Relaxed structures: Ag2InBS4

In Ag2InBS4, a fraction x of the Ag atoms was replaced by Au. Every composition used one cell of 8 atoms with 2 of these sites, and the atoms and the lattice relaxed.

Ag2InBS4 (I-4), relaxed in GAM (VASP):
{"group": "I-4", "cell": {"a": 5.822, "c": 10.149}, "sites": [["Ag", "2a", 0, 0, 0], ["Ag", "2d", 0, 0.5, 0.75], ["B", "2c", 0, 0.5, 0.25], ["In", "2b", 0, 0, 0.5], ["S", "8g", 0.1876, 0.2974, 0.3561]]}

AgAuInBS4 (I-4), unstable to distortion according to a learned potential, relaxed in PBEsol (our DFT code):
{"group": "I-4", "cell": {"a": 5.533, "c": 10.172}, "sites": [["Ag", "2d", 0, 0.5, 0.75], ["Au", "2a", 0, 0, 0], ["B", "2c", 0, 0.5, 0.25], ["In", "2b", 0, 0, 0.5], ["S", "8g", 0.203, 0.7074, 0.1445]]}

AgAuInBS4 (I-4), unstable to distortion according to a learned potential, relaxed in r2SCAN (our DFT code):
{"group": "I-4", "cell": {"a": 5.632, "c": 10.099}, "sites": [["Ag", "2d", 0, 0.5, 0.75], ["Au", "2a", 0, 0, 0], ["B", "2c", 0, 0.5, 0.25], ["In", "2b", 0, 0, 0.5], ["S", "8g", 0.2023, 0.2972, 0.3565]]}

AgAuInBS4 (I-4), unstable to distortion according to a learned potential, relaxed in GAM (VASP):
{"group": "I-4", "cell": {"a": 5.784, "c": 10.164}, "sites": [["Ag", "2d", 0, 0.5, 0.75], ["Au", "2a", 0, 0, 0], ["B", "2c", 0, 0.5, 0.25], ["In", "2b", 0, 0, 0.5], ["S", "8g", 0.1917, 0.2997, 0.3563]]}

Au2InBS4 (I-4), unstable to distortion according to a learned potential, relaxed in PBEsol (our DFT code):
{"group": "I-4", "cell": {"a": 5.45, "c": 10.418}, "sites": [["Au", "2a", 0, 0, 0], ["Au", "2d", 0, 0.5, 0.75], ["B", "2c", 0, 0.5, 0.25], ["In", "2b", 0, 0, 0.5], ["S", "8g", 0.204, 0.7099, 0.1454]]}

Au2InBS4 (I-4), unstable to distortion according to a learned potential, relaxed in r2SCAN (our DFT code):
{"group": "I-4", "cell": {"a": 5.533, "c": 10.375}, "sites": [["Au", "2a", 0, 0, 0], ["Au", "2d", 0, 0.5, 0.75], ["B", "2c", 0, 0.5, 0.25], ["In", "2b", 0, 0, 0.5], ["S", "8g", 0.2044, 0.7053, 0.1447]]}

Au2InBS4 (I-4), unstable to distortion according to a learned potential, relaxed in GAM (VASP):
{"group": "I-4", "cell": {"a": 5.698, "c": 10.387}, "sites": [["Au", "2a", 0, 0, 0], ["Au", "2d", 0, 0.5, 0.75], ["B", "2c", 0, 0.5, 0.25], ["In", "2b", 0, 0, 0.5], ["S", "8g", 0.1947, 0.2984, 0.3551]]}
